Relaxed surfaces of Hf3ZrMgNa (P-3m1)

Miller indices refer to the conventional cell with roughly a = 3.2 Å, c = 32.2 Å. A slab's termination, or an adsorbate's site, needn't be the most stable one. Unless it was free, the lattice is the bulk crystal's, which may come from another functional.

A (0001) slab (6 Hf, 2 Mg, 2 Na and 2 Zr atoms), relaxed in r2SCAN:
12
Lattice="3.2225 0 0 -1.6112 2.7908 0 0 0 43.7094" pbc="T T F"
Na 0 1.861 7.546
Mg 1.611 0.93 10.431
Zr 0 1.861 13.073
Hf 1.611 0.93 15.561
Hf 0 1.861 18.093
Hf 1.611 0.93 20.595
Hf 0 1.861 23.114
Hf 1.611 0.93 25.616
Hf 0 1.861 28.148
Zr 1.611 0.93 30.636
Mg 0 1.861 33.279
Na 1.611 0.93 36.163

A (10-10) slab (24 Hf, 8 Mg, 8 Na and 8 Zr atoms), relaxed in r2SCAN:
48
Lattice="3.2225 0 0 0 31.9866 0 0 0 24.3025" pbc="T T F"
Na 1.611 18.075 6.79
Hf 1.611 1.262 7.637
Mg 1.611 11.248 7.559
Hf 1.611 28.298 7.617
Hf 1.611 6.21 7.674
Zr 1.611 23.397 7.697
Na 0 14.402 7.865
Mg 0 20.681 8.438
Hf 0 3.735 8.527
Zr 0 8.674 8.463
Hf 0 25.813 8.511
Hf 0 30.751 8.5
Na 0 17.62 9.929
Hf 0 1.244 10.325
Mg 0 11.428 10.259
Zr 0 23.207 10.258
Hf 0 28.243 10.333
Hf 0 6.25 10.382
Zr 1.611 8.78 11.121
Na 1.611 14.37 11.136
Hf 1.611 3.743 11.243
Hf 1.611 25.686 11.211
Hf 1.611 30.742 11.224
Mg 1.611 20.534 11.258
Mg 1.611 11.453 13.044
Hf 1.611 1.245 13.079
Hf 1.611 6.3 13.091
Hf 1.611 28.244 13.06
Na 1.611 17.617 13.167
Zr 1.611 23.207 13.182
Hf 0 25.736 13.921
Hf 0 3.744 13.969
Zr 0 8.78 14.044
Mg 0 20.559 14.043
Hf 0 30.743 13.977
Na 0 14.367 14.373
Hf 0 1.235 15.803
Hf 0 6.174 15.791
Zr 0 23.312 15.84
Hf 0 28.252 15.775
Mg 0 11.305 15.865
Na 0 17.585 16.437
Zr 1.611 8.589 16.605
Hf 1.611 25.777 16.629
Hf 1.611 3.688 16.685
Mg 1.611 20.738 16.744
Hf 1.611 30.724 16.665
Na 1.611 13.912 17.513

A (11-24) slab (42 Hf, 14 Mg, 14 Na and 14 Zr atoms), relaxed in r2SCAN with the first 40 atoms held:
84
Lattice="5.5815 0 0 0 32.6294 0 0 0 28.9958" pbc="T T F"
Mg 4.651 9.622 12.019
Hf 3.721 1.781 12.082
Mg 3.721 18.87 12.239
Hf 4.651 26.712 12.175
Hf 1.861 4.271 12.584
Na 0.93 12.481 12.595
Hf 0.93 29.168 12.67
Zr 1.861 21.473 12.763
Zr 3.721 6.701 13.074
Na 4.651 15.693 13.242
Hf 4.651 31.636 13.167
Hf 3.721 23.903 13.253
Mg 1.861 9.304 13.598
Hf 0.93 1.462 13.662
Mg 0.93 18.552 13.818
Hf 1.861 26.393 13.754
Hf 4.651 3.953 14.164
Na 3.721 12.162 14.174
Hf 3.721 28.849 14.249
Zr 4.651 21.155 14.343
Zr 0.93 6.383 14.653
Hf 1.861 31.317 14.747
Na 1.861 15.375 14.822
Hf 0.93 23.584 14.832
Hf 3.721 1.144 15.241
Mg 4.651 8.986 15.178
Hf 4.651 26.075 15.334
Mg 3.721 18.233 15.398
Hf 1.861 3.635 15.743
Na 0.93 11.844 15.754
Hf 0.93 28.531 15.829
Zr 1.861 20.837 15.922
Zr 3.721 6.064 16.233
Hf 4.651 30.999 16.326
Na 4.651 15.057 16.401
Hf 3.721 23.266 16.412
Hf 0.93 0.826 16.821
Mg 1.861 8.668 16.757
Hf 1.861 25.757 16.913
Mg 0.93 17.915 16.977
Mg 1.82 22.96 6.578
Na 1.066 19.665 7.183
Zr 4.663 22.755 8.207
Hf 1.022 25.019 8.742
Mg 3.823 19.761 9.051
Hf 4.444 27.371 9.198
Na 4.533 16.617 9.305
Zr 1.86 22.181 9.489
Hf 1.064 29.793 9.69
Hf 3.625 24.628 10.208
Hf 4.519 32.236 10.168
Na 3.823 12.848 10.46
Mg 0.967 19.229 10.638
Hf 1.07 2.059 10.655
Hf 1.875 27.07 10.696
Hf 4.487 4.527 11.148
Zr 4.616 21.838 11.123
Hf 3.679 29.507 11.156
Na 1.794 16.025 11.255
Zr 0.933 6.883 11.623
Hf 1.906 31.956 11.637
Hf 0.905 24.188 11.686
Hf 4.676 3.349 17.31
Zr 4.649 20.654 17.373
Hf 3.675 28.211 17.359
Na 3.787 11.512 17.741
Hf 1.095 23.01 17.848
Hf 1.902 30.659 17.84
Zr 0.966 5.7 17.873
Hf 3.707 0.467 18.3
Hf 4.511 25.478 18.34
Mg 4.615 8.308 18.358
Na 1.758 14.689 18.536
Hf 1.957 2.91 18.787
Hf 1.063 27.931 18.828
Hf 4.518 30.374 19.306
Zr 3.722 5.356 19.507
Na 1.048 10.92 19.691
Hf 1.137 0.166 19.798
Mg 1.759 7.777 19.945
Hf 4.559 2.518 20.253
Zr 0.919 4.782 20.789
Na 4.516 7.873 21.813
Mg 3.761 4.577 22.418

A (11-22) slab (42 Hf, 14 Mg, 14 Na and 14 Zr atoms), relaxed in r2SCAN with the first 34 atoms held:
84
Lattice="5.5815 0 0 0 32.1485 0 0 0 27.2043" pbc="T T F"
Mg 1.861 10.735 11.396
Hf 4.651 27.596 11.476
Na 3.721 13.636 11.689
Hf 0.93 30.088 11.727
Hf 4.651 0.445 11.979
Na 1.861 16.897 12.017
Hf 0.93 2.938 12.23
Mg 3.721 19.798 12.309
Hf 4.651 5.466 12.485
Zr 1.861 22.44 12.576
Zr 0.93 7.932 12.733
Hf 3.721 24.906 12.824
Mg 4.651 10.574 12.999
Hf 1.861 27.434 13.079
Na 0.93 13.475 13.292
Hf 3.721 29.927 13.33
Hf 1.861 0.283 13.582
Na 4.651 16.736 13.62
Hf 3.721 2.776 13.833
Mg 0.93 19.637 13.913
Hf 1.861 5.304 14.088
Zr 4.651 22.279 14.179
Zr 3.721 7.77 14.336
Hf 0.93 24.745 14.427
Mg 1.861 10.412 14.603
Hf 4.651 27.273 14.682
Na 3.721 13.313 14.895
Hf 0.93 29.765 14.933
Hf 4.651 0.122 15.185
Na 1.861 16.574 15.223
Hf 0.93 2.615 15.436
Mg 3.721 19.475 15.516
Hf 4.651 5.143 15.691
Zr 1.861 22.117 15.782
Mg 1.821 23.295 6.281
Na 1.075 20.068 7.221
Zr 4.667 23.235 7.922
Hf 1.019 25.548 8.229
Hf 4.446 27.951 8.447
Hf 1.056 30.409 8.698
Hf 4.508 0.758 8.944
Mg 3.833 20.324 9.091
Hf 1.059 3.248 9.211
Zr 1.866 22.798 9.26
Na 1.11 13.42 9.369
Hf 4.466 5.704 9.468
Zr 0.94 8.039 9.693
Hf 3.626 25.318 9.717
Mg 4.641 10.702 9.835
Na 4.547 17.131 9.764
Hf 1.874 27.799 9.964
Hf 3.678 30.273 10.182
Hf 1.893 0.6 10.421
Hf 3.675 3.083 10.682
Mg 0.964 19.965 10.71
Zr 4.624 22.64 10.907
Hf 1.913 5.557 10.989
Zr 3.693 8.075 11.165
Hf 0.906 25.034 11.235
Hf 3.655 24.641 15.919
Zr 0.934 7.629 15.975
Mg 4.668 10.278 16.189
Hf 1.905 27.125 16.228
Hf 3.682 29.609 16.487
Hf 1.895 32.085 16.736
Hf 3.682 2.408 16.957
Na 0.958 13.128 17
Mg 0.939 19.438 17.116
Hf 1.916 4.892 17.163
Zr 4.634 22.167 17.221
Na 4.487 16.549 17.257
Hf 1.102 24.509 17.446
Zr 3.693 7.36 17.633
Hf 4.517 26.958 17.697
Mg 1.977 9.98 17.855
Hf 1.067 29.45 17.967
Hf 4.513 31.941 18.219
Hf 1.091 2.275 18.458
Hf 4.463 4.646 18.711
Zr 0.863 6.975 18.921
Na 3.752 12.924 19.012
Mg 4.889 9.758 19.221
Na 1.632 16.32 19.21
Na 3.704 7.223 21.077

A (11-23) slab (42 Hf, 14 Mg, 14 Na and 14 Zr atoms), relaxed in r2SCAN with the first 36 atoms held:
84
Lattice="5.5815 0 0 2.7908 32.3497 0 0 0 27.9774" pbc="T T F"
Hf 4.651 5.03 11.744
Na 1.861 16.471 11.844
Hf 4.651 27.183 11.833
Zr 0.93 7.481 12.115
Hf 6.512 29.661 12.207
Mg 3.721 19.354 12.279
Mg 4.651 10.107 12.512
Hf 4.651 32.15 12.584
Zr 7.442 21.98 12.676
Na 6.512 12.99 12.947
Hf 3.721 2.277 12.958
Hf 3.721 24.43 13.047
Hf 1.861 4.79 13.338
Na 4.651 16.23 13.437
Hf 7.442 26.942 13.426
Zr 3.721 7.24 13.708
Hf 3.721 29.42 13.801
Mg 6.512 19.113 13.873
Mg 1.861 9.866 14.105
Hf 7.442 31.909 14.177
Zr 4.651 21.739 14.269
Na 3.721 12.749 14.54
Hf 0.93 2.037 14.551
Hf 6.512 24.19 14.64
Hf 4.651 4.549 14.931
Na 1.861 15.989 15.03
Hf 4.651 26.702 15.019
Zr 0.93 6.999 15.301
Hf 6.512 29.179 15.394
Mg 3.721 18.872 15.466
Mg 4.651 9.625 15.698
Hf 4.651 31.668 15.77
Zr 1.861 21.498 15.863
Hf 3.721 1.796 16.144
Na 6.512 12.508 16.134
Hf 3.721 23.949 16.233
Mg 7.394 23.137 6.425
Na 6.653 19.868 7.213
Zr 4.66 23.016 8.069
Hf 6.607 25.3 8.489
Hf 4.45 27.691 8.83
Na 1.25 13.863 9.058
Mg 3.835 20.054 9.084
Hf 6.638 30.14 9.201
Zr 7.444 22.504 9.384
Hf 1.713 0.279 9.575
Na 4.477 16.841 9.577
Hf 3.835 2.727 9.946
Hf 3.626 24.998 9.972
Hf 1.687 5.207 10.305
Hf 7.457 27.465 10.333
Zr 3.733 7.59 10.649
Mg 6.547 19.597 10.688
Hf 3.678 29.928 10.676
Na 3.949 12.978 10.845
Mg 1.804 10.232 10.898
Hf 4.685 0.041 11.042
Zr 4.626 22.257 11.022
Hf 0.865 2.529 11.417
Hf 6.484 24.638 11.467
Hf 1.888 4.342 16.51
Hf 7.507 26.45 16.56
Hf 3.687 28.938 16.935
Zr 3.746 6.722 16.956
Na 4.423 16.001 17.132
Mg 6.568 18.748 17.079
Mg 1.825 9.382 17.29
Zr 4.639 21.389 17.328
Hf 7.486 31.401 17.302
Hf 0.916 1.514 17.644
Hf 6.686 23.772 17.673
Hf 4.746 3.981 18.005
Hf 4.537 26.252 18.032
Na 3.896 12.138 18.4
Hf 6.659 28.7 18.402
Zr 0.929 6.475 18.594
Hf 4.525 31.189 18.776
Mg 4.537 8.925 18.893
Na 1.541 15.116 18.919
Hf 3.922 1.288 19.148
Hf 1.765 3.679 19.488
Zr 3.712 5.963 19.908
Na 1.719 9.111 20.765
Mg 0.978 5.842 21.552

A (11-21) slab (42 Hf, 14 Mg, 14 Na and 14 Zr atoms), relaxed in r2SCAN with the first 32 atoms held:
84
Lattice="5.5815 0 0 2.7908 32.0271 0 0 0 26.1378" pbc="T T F"
Hf 1.861 6.135 10.972
Zr 3.721 8.61 11.097
Mg 1.861 11.262 11.231
Na 3.721 14.174 11.377
Na 1.861 17.447 11.542
Mg 3.721 20.36 11.689
Zr 7.442 23.012 11.822
Hf 3.721 25.487 11.947
Hf 7.442 28.024 12.075
Hf 3.721 30.527 12.201
Hf 4.651 1.014 12.328
Hf 0.93 3.516 12.454
Hf 4.651 6.054 12.581
Zr 0.93 8.529 12.706
Mg 4.651 11.181 12.84
Na 6.512 14.093 12.986
Na 4.651 17.366 13.151
Mg 6.512 20.278 13.298
Zr 4.651 22.931 13.432
Hf 6.512 25.406 13.556
Hf 4.651 27.943 13.684
Hf 6.512 30.446 13.81
Hf 1.861 0.933 13.937
Hf 3.721 3.435 14.063
Hf 1.861 5.973 14.191
Zr 3.721 8.448 14.315
Mg 1.861 11.1 14.449
Na 3.721 14.012 14.596
Na 1.861 17.285 14.761
Mg 3.721 20.197 14.907
Zr 7.442 22.85 15.041
Hf 3.721 25.325 15.166
Na 0.848 8.924 5.957
Na 6.166 20.68 6.88
Hf 1.846 1.364 7.759
Hf 3.852 3.656 7.884
Hf 1.636 6.081 7.934
Zr 3.606 8.415 8.083
Mg 2.027 11.19 8.148
Mg 3.433 20.775 8.644
Zr 7.403 23.477 8.763
Hf 3.912 25.785 8.934
Hf 7.269 28.176 9.048
Hf 4.752 1.036 9.061
Hf 3.889 30.58 9.085
Na 6.594 14.231 9.19
Na 4.509 17.65 9.324
Hf 0.837 3.607 9.382
Zr 0.856 8.612 9.404
Hf 4.671 6.08 9.494
Mg 4.695 11.243 9.592
Mg 6.408 20.536 10.145
Zr 4.668 23.16 10.195
Hf 6.461 25.638 10.474
Hf 4.711 28.121 10.564
Hf 6.515 30.628 10.626
Hf 1.834 1.04 10.71
Hf 3.686 3.512 10.874
Hf 7.477 27.948 15.264
Hf 3.747 30.42 15.428
Hf 4.649 0.832 15.512
Hf 0.87 3.338 15.574
Hf 4.702 5.821 15.664
Zr 0.913 8.3 15.943
Mg 4.755 10.924 15.993
Mg 6.468 20.217 16.545
Hf 6.492 25.38 16.643
Zr 4.725 22.848 16.734
Na 6.654 13.809 16.814
Hf 4.745 27.853 16.756
Na 4.569 17.229 16.948
Hf 1.693 0.88 17.053
Hf 3.894 3.283 17.09
Hf 6.411 30.424 17.077
Hf 1.67 5.675 17.204
Zr 3.76 7.983 17.375
Mg 2.148 10.685 17.494
Mg 3.555 20.27 17.99
Zr 7.557 23.045 18.055
Hf 3.945 25.379 18.204
Hf 7.311 27.803 18.253
Hf 3.736 30.096 18.379
Na 4.997 10.78 19.258
Na 4.733 22.535 20.181

A (11-25) slab (42 Hf, 14 Mg, 14 Na and 14 Zr atoms), relaxed in r2SCAN with the first 40 atoms held:
84
Lattice="5.5815 0 0 2.7908 32.9855 0 0 0 28.6651" pbc="T T F"
Zr 0.93 6.55 11.79
Hf 7.442 26.581 11.851
Hf 3.721 1.289 12.127
Zr 4.651 21.32 12.187
Mg 4.651 9.125 12.439
Na 1.861 15.524 12.389
Hf 3.721 29.01 12.463
Hf 1.861 3.753 12.748
Hf 6.512 23.723 12.793
Mg 3.721 18.351 13.101
Hf 7.442 31.451 13.078
Na 6.512 11.952 13.151
Zr 3.721 6.156 13.353
Hf 4.651 26.187 13.413
Hf 0.93 0.896 13.689
Zr 1.861 20.926 13.75
Mg 1.861 8.731 14.001
Na 4.651 15.13 13.952
Hf 6.512 28.617 14.025
Hf 4.651 3.359 14.31
Hf 3.721 23.33 14.355
Hf 4.651 31.058 14.64
Na 3.721 11.559 14.714
Mg 6.512 17.958 14.664
Zr 0.93 5.763 14.915
Hf 7.442 25.794 14.976
Hf 3.721 0.502 15.252
Zr 4.651 20.533 15.312
Na 1.861 14.737 15.514
Mg 4.651 8.338 15.564
Hf 3.721 28.223 15.588
Hf 1.861 2.966 15.872
Hf 6.512 22.936 15.918
Mg 3.721 17.564 16.226
Hf 7.442 30.664 16.202
Na 6.512 11.165 16.276
Zr 3.721 5.369 16.478
Hf 4.651 25.4 16.538
Hf 0.93 0.109 16.814
Zr 1.861 20.139 16.875
Zr 7.399 22.793 7.736
Mg 6.584 19.767 8.416
Hf 3.836 24.981 8.356
Na 1.847 16.576 8.521
Hf 7.28 27.368 8.912
Zr 4.681 22.181 9.073
Na 1.182 12.796 9.288
Hf 3.861 29.786 9.514
Hf 6.425 24.601 9.815
Mg 3.759 19.205 9.918
Hf 7.31 32.195 10.109
Na 4.648 15.952 10.416
Hf 4.671 27.009 10.367
Zr 1.877 21.741 10.576
Hf 1.068 1.65 10.72
Hf 6.471 29.422 10.96
Mg 1.873 9.598 11.054
Na 3.89 12.337 11.173
Hf 4.494 4.087 11.334
Hf 3.697 24.111 11.277
Mg 6.533 18.737 11.493
Hf 4.693 31.849 11.561
Hf 6.471 27.825 17.104
Mg 1.839 7.952 17.172
Hf 3.879 22.602 17.331
Hf 4.675 2.579 17.388
Na 4.482 14.352 17.492
Mg 6.5 17.091 17.611
Hf 4.692 30.253 17.705
Hf 7.304 25.039 17.945
Zr 0.914 4.948 18.089
Na 3.724 10.737 18.249
Hf 6.492 32.666 18.298
Hf 3.853 27.479 18.556
Mg 4.613 7.484 18.747
Hf 1.947 2.088 18.85
Hf 7.302 29.888 19.151
Na 1.609 13.893 19.378
Zr 3.692 4.508 19.592
Hf 3.883 32.307 19.753
Na 0.944 10.113 20.144
Mg 1.788 6.922 20.249
Hf 4.536 1.708 20.309
Zr 0.973 3.896 20.929

A (11-25) slab (42 Hf, 14 Mg, 14 Na and 14 Zr atoms), relaxed in r2SCAN with the first 50 atoms held:
84
Lattice="5.5815 0 0 2.7908 32.9855 0 0 0 29.9623" pbc="T T F"
Hf 1.861 3.753 11.834
Hf 6.512 23.723 11.879
Na 6.512 11.952 12.237
Mg 3.721 18.351 12.187
Hf 7.442 31.451 12.164
Zr 3.721 6.156 12.439
Hf 4.651 26.187 12.499
Hf 0.93 0.896 12.776
Zr 1.861 20.926 12.836
Na 4.651 15.13 13.038
Mg 1.861 8.731 13.088
Hf 6.512 28.617 13.111
Hf 4.651 3.359 13.396
Hf 3.721 23.33 13.441
Mg 6.512 17.958 13.75
Hf 4.651 31.058 13.726
Na 3.721 11.559 13.8
Zr 0.93 5.763 14.001
Hf 7.442 25.794 14.062
Hf 3.721 0.502 14.338
Zr 4.651 20.533 14.398
Na 1.861 14.737 14.6
Mg 4.651 8.338 14.65
Hf 3.721 28.223 14.674
Hf 1.861 2.966 14.959
Hf 6.512 22.936 15.004
Mg 3.721 17.564 15.312
Hf 7.442 30.664 15.289
Na 6.512 11.165 15.362
Zr 3.721 5.369 15.564
Hf 4.651 25.4 15.624
Hf 0.93 0.109 15.9
Zr 1.861 20.139 15.961
Mg 1.861 7.944 16.212
Na 4.651 14.343 16.163
Hf 6.512 27.83 16.236
Hf 4.651 2.572 16.521
Hf 3.721 22.543 16.566
Na 3.721 10.772 16.925
Mg 6.512 17.171 16.875
Hf 4.651 30.271 16.851
Zr 0.93 4.976 17.126
Hf 7.442 25.006 17.187
Zr 4.651 19.746 17.523
Hf 6.512 32.7 17.463
Na 1.861 13.95 17.725
Mg 4.651 7.551 17.775
Hf 3.721 27.436 17.799
Hf 1.861 2.179 18.083
Hf 6.512 22.149 18.129
Mg 7.415 22.715 6.724
Na 6.656 19.408 7.165
Zr 4.678 22.437 8.338
Mg 3.831 19.426 9.024
Hf 6.624 24.669 8.973
Na 4.55 16.315 9.158
Zr 1.878 21.806 9.607
Hf 4.454 26.998 9.556
Hf 6.642 29.37 10.149
Hf 3.647 24.21 10.429
Mg 6.559 18.81 10.591
Hf 4.509 31.807 10.748
Hf 7.463 26.619 11.032
Na 1.809 15.634 11.148
Zr 4.633 21.377 11.225
Hf 3.879 1.254 11.348
Hf 3.671 29.035 11.615
Hf 7.492 29.853 18.347
Hf 4.493 24.648 18.614
Zr 3.739 4.525 18.738
Na 0.982 10.268 18.814
Hf 3.701 32.269 18.93
Hf 6.654 27.081 19.215
Mg 1.814 7.092 19.372
Hf 4.725 1.693 19.534
Hf 4.521 29.517 19.813
Zr 0.913 4.096 20.355
Hf 6.709 31.889 20.407
Na 3.822 9.587 20.805
Mg 4.542 6.476 20.939
Hf 1.748 1.233 20.989
Zr 3.694 3.465 21.624
Na 1.716 6.494 22.797
Mg 0.957 3.187 23.238

A (11-24) slab (42 Hf, 14 Mg, 14 Na and 14 Zr atoms), relaxed in r2SCAN with the first 32 atoms held:
84
Lattice="5.5815 0 0 0 32.6294 0 0 0 25.964" pbc="T T F"
Hf 4.651 4.589 11.068
Na 3.721 12.799 11.079
Zr 4.651 21.791 11.247
Hf 3.721 29.486 11.154
Zr 0.93 7.019 11.558
Na 1.861 16.011 11.726
Hf 0.93 24.221 11.737
Hf 1.861 31.954 11.651
Hf 3.721 1.781 12.146
Mg 4.651 9.622 12.082
Hf 4.651 26.712 12.239
Mg 3.721 18.87 12.302
Hf 1.861 4.271 12.648
Na 0.93 12.481 12.658
Hf 0.93 29.168 12.733
Zr 1.861 21.473 12.827
Zr 3.721 6.701 13.137
Hf 4.651 31.636 13.231
Na 4.651 15.693 13.306
Hf 3.721 23.903 13.316
Hf 0.93 1.462 13.726
Mg 1.861 9.304 13.662
Hf 1.861 26.393 13.818
Mg 0.93 18.552 13.882
Hf 4.651 3.953 14.227
Na 3.721 12.162 14.238
Hf 3.721 28.849 14.313
Zr 4.651 21.155 14.406
Zr 0.93 6.383 14.717
Hf 1.861 31.317 14.81
Na 1.861 15.375 14.885
Hf 0.93 23.584 14.896
Mg 1.83 22.881 6.652
Na 3.742 12.725 7.06
Na 1.097 19.566 7.293
Hf 1.787 27.768 7.758
Hf 4.594 5.256 8.205
Hf 3.81 30.069 8.217
Zr 4.626 22.636 8.299
Zr 0.955 7.416 8.595
Hf 1.675 32.564 8.673
Hf 1.051 24.866 8.77
Mg 4.591 10.059 8.919
Hf 3.873 2.317 9.109
Na 0.953 13.029 9.086
Hf 4.69 27.314 9.068
Mg 3.858 19.664 9.177
Na 4.45 16.374 9.38
Hf 1.956 4.753 9.503
Zr 1.906 22.082 9.632
Hf 0.846 29.815 9.656
Zr 3.653 7.339 10.086
Hf 4.675 32.25 10.137
Hf 3.678 24.597 10.265
Mg 1.798 9.886 10.478
Hf 0.903 2.092 10.623
Mg 0.955 19.142 10.745
Hf 1.829 27.056 10.659
Mg 4.626 9.031 15.219
Hf 3.752 1.118 15.305
Hf 4.679 26.082 15.341
Mg 3.783 18.288 15.486
Hf 1.903 3.577 15.699
Hf 0.907 28.554 15.827
Zr 1.929 20.835 15.878
Zr 3.676 6.092 16.332
Hf 4.736 30.989 16.308
Hf 3.626 23.421 16.461
Na 1.131 11.8 16.584
Mg 1.724 8.51 16.787
Hf 0.891 0.86 16.896
Na 4.628 15.145 16.878
Hf 1.709 25.857 16.855
Mg 0.99 18.115 17.045
Hf 4.531 3.308 17.194
Hf 3.907 28.239 17.291
Zr 4.627 20.758 17.369
Zr 0.955 5.538 17.665
Hf 1.772 30.734 17.747
Hf 0.987 22.918 17.759
Hf 3.794 0.406 18.206
Na 4.485 8.608 18.671
Na 1.839 15.449 18.904
Mg 3.752 5.293 19.312

A (11-22) slab (42 Hf, 14 Mg, 14 Na and 14 Zr atoms), relaxed in r2SCAN with the first 32 atoms held:
84
Lattice="5.5815 0 0 0 32.1485 0 0 0 26.0642" pbc="T T F"
Mg 4.651 10.897 10.972
Hf 1.861 27.757 11.052
Na 0.93 13.798 11.265
Hf 3.721 30.25 11.303
Hf 1.861 0.606 11.555
Na 4.651 17.059 11.593
Hf 3.721 3.099 11.806
Mg 0.93 19.96 11.885
Hf 1.861 5.627 12.061
Zr 4.651 22.602 12.152
Zr 3.721 8.093 12.309
Hf 0.93 25.068 12.4
Mg 1.861 10.735 12.576
Hf 4.651 27.596 12.655
Na 3.721 13.636 12.868
Hf 0.93 30.088 12.906
Hf 4.651 0.445 13.158
Na 1.861 16.897 13.196
Hf 0.93 2.938 13.409
Mg 3.721 19.798 13.489
Hf 4.651 5.466 13.664
Zr 1.861 22.44 13.755
Zr 0.93 7.932 13.913
Hf 3.721 24.906 14.003
Mg 4.651 10.574 14.179
Hf 1.861 27.434 14.258
Na 0.93 13.475 14.471
Hf 3.721 29.927 14.509
Hf 1.861 0.283 14.761
Na 4.651 16.736 14.799
Hf 3.721 2.776 15.013
Mg 0.93 19.637 15.092
Na 1.746 12.058 6.413
Na 4.099 19.258 7.201
Zr 1.105 8.5 7.686
Mg 4.648 10.766 7.841
Hf 3.777 25.741 7.859
Hf 1.759 28.04 8.068
Hf 3.868 30.583 8.273
Hf 1.739 0.926 8.534
Mg 1.13 20.669 8.622
Hf 3.924 3.374 8.778
Na 3.982 13.955 8.947
Hf 1.722 5.774 8.995
Zr 4.444 22.957 9.004
Zr 3.669 8.13 9.109
Hf 0.859 25.379 9.186
Na 1.6 17.316 9.316
Mg 1.937 10.924 9.432
Hf 4.733 27.947 9.534
Hf 0.919 30.42 9.729
Hf 4.701 0.748 10.014
Hf 0.895 3.225 10.293
Mg 3.758 20.16 10.338
Hf 4.683 5.724 10.533
Zr 0.897 8.26 10.641
Zr 1.839 22.81 10.618
Hf 3.735 25.261 10.806
Hf 1.847 5.272 15.258
Zr 3.742 7.723 15.446
Zr 4.685 22.273 15.423
Hf 0.898 24.81 15.531
Mg 1.823 10.373 15.726
Hf 4.687 27.308 15.771
Hf 0.88 29.785 16.05
Hf 4.662 0.114 16.335
Hf 0.849 2.587 16.53
Mg 3.645 19.609 16.632
Na 3.981 13.218 16.748
Hf 4.722 5.154 16.878
Zr 1.913 22.403 16.955
Zr 1.138 7.576 17.06
Na 1.599 16.579 17.118
Hf 3.859 24.76 17.069
Hf 1.657 27.16 17.287
Mg 4.451 9.865 17.443
Hf 3.842 29.607 17.53
Hf 1.713 32.099 17.791
Hf 3.823 2.493 17.996
Hf 1.805 4.792 18.205
Mg 0.934 19.768 18.223
Zr 4.476 22.034 18.378
Na 1.482 11.275 18.863
Na 3.836 18.475 19.651

A (10-16) slab (30 Hf, 10 Mg, 10 Na and 10 Zr atoms), relaxed in r2SCAN with the first 14 atoms held:
60
Lattice="3.2225 0 0 0 36.1043 0 0 0 25.8085" pbc="T T F"
Zr 0 21.42 10.891
Zr 0 4.33 12.445
Na 1.611 10.56 12.556
Hf 1.611 34.693 12.59
Hf 0 28.949 12.733
Hf 0 1.271 12.944
Mg 1.611 7.114 12.852
Hf 1.611 23.184 12.865
Mg 0 17.341 12.956
Hf 1.611 31.611 13.076
Hf 0 25.866 13.219
Na 0 13.895 13.252
Zr 1.611 20.125 13.364
Zr 1.611 3.036 14.917
Na 1.611 13.246 6.992
Zr 0 6.739 7.568
Na 0 16.783 7.572
Hf 1.611 1.081 7.771
Mg 1.611 9.452 7.797
Hf 0 31.491 7.914
Hf 0 3.66 8.147
Mg 0 20 8.075
Hf 1.611 25.776 8.075
Hf 1.611 34.056 8.258
Hf 0 28.348 8.411
Zr 1.611 22.695 8.603
Na 0 11.853 9.807
Zr 1.611 5.643 9.891
Hf 0 35.994 10.101
Mg 0 8.366 10.337
Hf 1.611 30.271 10.256
Na 1.611 15.259 10.404
Hf 0 24.562 10.407
Hf 1.611 2.535 10.483
Mg 1.611 18.602 10.456
Hf 0 32.9 10.625
Hf 1.611 27.184 10.776
Hf 0 33.376 15.033
Hf 1.611 27.66 15.184
Hf 0 21.92 15.326
Mg 0 5.854 15.352
Na 0 9.197 15.404
Hf 1.611 35.998 15.401
Mg 1.611 16.09 15.472
Hf 0 30.289 15.553
Hf 1.611 24.566 15.708
Zr 0 18.813 15.918
Na 1.611 12.603 16.001
Zr 0 1.76 17.205
Hf 1.611 32.212 17.398
Hf 0 26.504 17.551
Mg 1.611 4.456 17.734
Hf 1.611 20.796 17.662
Hf 0 34.784 17.733
Hf 1.611 29.069 17.894
Mg 0 15.004 18.012
Hf 0 23.374 18.037
Na 1.611 7.672 18.236
Zr 1.611 17.716 18.241
Na 0 11.21 18.817

A (01-16) slab (30 Hf, 10 Mg, 10 Na and 10 Zr atoms), relaxed in r2SCAN with the first 14 atoms held:
60
Lattice="3.2225 0 0 0 36.1043 0 0 0 25.8177" pbc="T T F"
Mg 1.611 10.566 10.9
Mg 0 21.656 12.445
Hf 1.611 27.498 12.536
Hf 0 33.263 12.669
Hf 1.611 2.903 12.811
Na 1.611 14.875 12.845
Zr 0 24.871 12.862
Zr 0 8.644 12.956
Na 1.611 18.641 12.973
Hf 1.611 30.612 13.006
Hf 0 0.252 13.149
Hf 1.611 6.017 13.281
Mg 0 11.86 13.373
Mg 1.611 22.95 14.917
Na 1.611 15.97 7.145
Na 1.611 12.061 7.239
Mg 0 19.267 7.422
Hf 1.611 25.027 7.706
Hf 0 30.736 7.853
Hf 1.611 0.356 7.992
Zr 0 22.482 7.995
Zr 0 6.072 8.12
Hf 1.611 28.16 8.207
Hf 0 33.882 8.331
Hf 1.611 3.484 8.512
Mg 0 9.252 8.568
Mg 1.611 20.421 9.945
Na 0 13.522 9.992
Hf 0 26.19 10.041
Na 0 17.23 10.108
Hf 1.611 31.954 10.189
Hf 0 1.583 10.342
Zr 1.611 7.285 10.44
Zr 1.611 23.55 10.403
Hf 0 29.33 10.548
Hf 1.611 35.048 10.692
Hf 0 4.681 10.856
Hf 0 28.834 14.962
Hf 1.611 34.572 15.125
Hf 0 4.186 15.27
Zr 1.611 9.966 15.415
Zr 1.611 26.231 15.378
Hf 0 31.933 15.476
Hf 1.611 1.562 15.629
Na 0 16.286 15.71
Hf 0 7.326 15.776
Na 0 19.994 15.826
Mg 1.611 13.095 15.872
Mg 0 24.264 17.25
Hf 1.611 30.032 17.306
Hf 0 35.738 17.486
Hf 1.611 5.356 17.61
Zr 0 27.443 17.697
Zr 0 11.034 17.822
Hf 1.611 33.16 17.826
Hf 0 2.779 17.965
Hf 1.611 8.489 18.112
Mg 0 14.249 18.396
Na 1.611 21.455 18.579
Na 1.611 17.545 18.672
